Relaxed surfaces of Zn2HBO4 (P21)

Miller indices refer to the conventional cell with roughly a = 5.6 Å, b = 4.9 Å, c = 6.7 Å, beta = 97.6°. A slab's termination, or an adsorbate's site, needn't be the most stable one. Unless it was free, the lattice is the bulk crystal's, which may come from another functional.

A (10-1) slab (6 B, 6 H, 24 O and 12 Zn atoms), relaxed in r2SCAN+rVV10:
48
Lattice="4.9045 0 0 0 8.1212 0 0 0 27.5649" pbc="T T F"
H 3.185 5.233 6.982
O 3.622 5.467 7.806
O 3.802 2.152 8.607
Zn 4.68 3.892 8.62
O 1.882 0.746 8.724
B 2.431 2.022 8.695
O 1.647 3.162 8.826
Zn 2.718 7.051 8.886
Zn 0.128 0.937 9.588
O 4.358 7.26 9.886
O 1.491 6.036 9.999
B 0.113 6.076 10.098
Zn 2.423 4.385 10.333
O 4.363 4.881 10.316
O 0.092 1.659 11.409
H 4.187 2.206 11.489
H 1.684 2.496 11.633
O 2.506 3.032 11.69
Zn 0.044 0.333 12.82
O 3.952 6.813 12.996
B 2.586 6.822 13.148
O 1.916 8.019 13.182
O 1.925 5.63 13.332
Zn 2.608 3.822 13.471
Zn 0.156 5.651 14.094
O 4.377 3.843 14.233
O 4.368 1.454 14.383
B 0.134 2.65 14.417
O 1.5 2.66 14.569
Zn 2.497 1.018 14.745
O 0.054 6.44 15.875
H 4.136 6.976 15.932
H 1.735 7.266 16.075
O 2.545 7.813 16.156
O 1.911 4.592 17.249
Zn 4.875 5.087 17.232
B 2.566 3.397 17.467
O 3.943 3.437 17.566
O 1.906 2.212 17.679
Zn 2.58 0.414 17.977
Zn 0.266 2.421 18.679
O 4.099 6.311 18.739
O 4.334 0.605 18.84
Zn 2.228 5.58 18.945
B 4.883 7.45 18.869
O 1.35 7.32 18.957
O 1.17 4.006 19.759
H 0.733 4.24 20.583

A (10-1) slab (10 B, 10 H, 40 O and 20 Zn atoms), relaxed in r2SCAN+rVV10 with the first 32 atoms held:
80
Lattice="4.9045 0 0 0 8.1212 0 0 0 36.1954" pbc="T T F"
O 4.253 0.44 14.005
Zn 0.006 2.26 13.956
O 4.256 6.177 14.251
B 0.007 7.383 14.258
O 1.372 7.413 14.447
Zn 2.377 5.769 14.576
O 4.815 3.005 15.752
H 3.992 3.533 15.825
H 1.539 3.906 15.903
O 2.363 4.434 15.977
Zn 4.829 1.67 17.152
O 3.825 0.026 17.282
B 2.459 0.055 17.471
O 1.804 1.262 17.478
O 1.801 6.999 17.724
Zn 2.458 5.179 17.773
Zn 0.006 6.996 18.422
O 4.253 5.176 18.471
O 4.256 2.792 18.718
B 0.007 3.999 18.724
O 1.372 4.028 18.913
Zn 2.377 2.384 19.043
O 4.815 7.742 20.219
H 3.992 0.148 20.292
H 1.539 0.521 20.37
O 2.363 1.049 20.443
Zn 4.829 6.406 21.619
O 3.825 4.763 21.749
B 2.459 4.792 21.938
O 1.804 5.998 21.944
Zn 2.458 1.794 22.24
O 1.801 3.614 22.191
H 2.978 1.834 6.837
O 3.427 2.079 7.651
Zn 4.49 0.506 8.465
B 2.239 6.758 8.542
O 3.61 6.888 8.459
O 1.689 5.483 8.569
Zn 2.525 3.667 8.73
O 1.455 7.898 8.669
Zn 4.84 5.671 9.436
O 4.165 3.874 9.731
O 1.299 2.651 9.845
B 4.826 2.69 9.943
Zn 2.233 1 10.172
O 4.173 1.495 10.162
O 4.819 6.391 11.258
H 4.006 6.932 11.345
H 1.49 7.24 11.479
O 2.317 7.77 11.531
Zn 4.815 5.065 12.671
O 3.816 3.429 12.855
B 2.449 3.445 13.004
O 1.786 4.647 13.014
O 1.786 2.257 13.206
Zn 2.462 0.442 13.305
Zn 0.01 3.612 22.891
O 4.238 1.797 22.989
B 4.902 0.609 23.192
O 4.239 7.529 23.181
O 1.364 0.625 23.34
Zn 2.363 7.11 23.525
O 4.769 4.405 24.664
H 3.943 4.936 24.716
H 1.554 5.243 24.85
O 2.367 5.784 24.938
O 1.72 2.559 26.033
Zn 4.685 3.054 26.023
B 2.374 1.364 26.252
O 3.751 1.403 26.351
O 1.713 0.18 26.464
Zn 2.388 6.504 26.759
Zn 0.073 0.387 27.465
O 3.908 4.277 27.527
O 4.141 6.693 27.626
Zn 2.037 3.548 27.73
O 1.158 5.288 27.737
B 4.691 5.417 27.654
O 0.975 1.975 28.544
H 0.526 2.22 29.358
